Relaxed structures: Fm-3m KCl(100) on P63/mmc SrCuAs(10-10)

2 cells of KCl(100) on 1 of SrCuAs(10-10), with [011] along [1-210]; the film is strained by −3.5% and −3.9% in the plane and +0.8% along its normal. The learned potential PET-MAD placed the film on the substrate, for up to three pairs of terminations. DFT then relaxed up to 6 Å on each side of the interface, with the rest of the substrate held and the rest of the film rigid, and the same atoms of each slab alone.

The interface (12 As, 12 Cl, 12 Cu, 12 K and 12 Sr atoms), relaxed in r2SCAN+rVV10:
60
Lattice="4.242 0 0 0 8.5123 0 0 0 53.76" pbc="T T F"
Cu 2.121 6.383 6.711
As 0 6.378 7.546
Sr 2.124 0.025 8.817
Sr 2.122 4.232 8.814
As 0.001 2.127 9.94
Cu 4.239 6.385 9.985
Cu 2.122 2.131 11.207
As 2.119 6.383 11.196
Sr 0 0 12.426
Sr 0 4.256 12.426
As 2.121 2.128 13.651
Cu 2.121 6.384 13.651
Cu 0 2.128 14.875
As 0 6.384 14.875
Sr 2.121 0 16.1
Sr 2.121 4.256 16.1
As 0 2.128 17.325
Cu 0 6.384 17.325
Cu 2.121 2.128 18.549
As 2.121 6.384 18.549
Sr 0 0 19.774
Sr 0 4.256 19.774
As 2.121 2.128 20.998
Cu 2.121 6.384 20.998
Cu 0 2.128 22.223
As 0 6.384 22.223
Sr 2.12 4.259 23.442
Sr 2.12 8.507 23.441
As 4.241 2.127 24.677
Cu 4.241 6.381 24.652
Cu 2.12 2.127 25.874
As 2.12 6.38 25.894
Sr 4.24 4.329 27.105
Sr 4.24 8.435 27.093
As 2.119 2.12 28.29
Cu 4.24 2.116 29.259
Cl 4.238 6.358 29.913
K 2.117 8.491 30.937
K 2.117 4.232 30.953
Cl 4.238 2.102 31.663
Cl 2.108 4.265 34.415
Cl 2.107 8.433 34.41
K 4.228 6.349 34.495
K 4.228 2.092 34.565
Cl 4.233 2.089 37.626
K 2.112 4.217 37.626
Cl 4.233 6.345 37.626
K 2.112 8.473 37.626
K 4.233 2.089 40.772
Cl 2.112 4.217 40.772
K 4.233 6.345 40.772
Cl 2.112 8.473 40.772
Cl 4.237 2.093 43.917
K 2.118 4.222 43.917
Cl 4.237 6.349 43.917
K 2.118 8.478 43.917
K 4.233 2.091 47.039
K 4.233 6.348 47.039
Cl 2.111 4.22 47.062
Cl 2.111 8.476 47.062

The strained slab of Fm-3m KCl(100) alone (12 Cl and 12 K atoms), relaxed in r2SCAN+rVV10:
24
Lattice="4.242 0 0 0 8.5123 0 0 0 28.8" pbc="T T F"
Cl 4.223 2.079 6.539
Cl 4.222 6.337 6.54
K 2.102 4.208 6.574
K 2.102 8.461 6.553
K 4.224 2.08 9.674
Cl 2.101 4.209 9.688
K 4.223 6.341 9.678
Cl 2.101 8.47 9.677
Cl 4.22 2.091 12.825
K 2.099 4.219 12.825
Cl 4.22 6.347 12.825
K 2.099 8.475 12.825
K 4.22 2.091 15.971
Cl 2.099 4.219 15.971
K 4.22 6.347 15.971
Cl 2.099 8.475 15.971
Cl 4.225 2.095 19.117
K 2.106 4.224 19.116
Cl 4.225 6.351 19.117
K 2.106 8.48 19.116
K 4.22 2.094 22.238
K 4.22 6.35 22.238
Cl 2.099 4.222 22.261
Cl 2.099 8.478 22.261
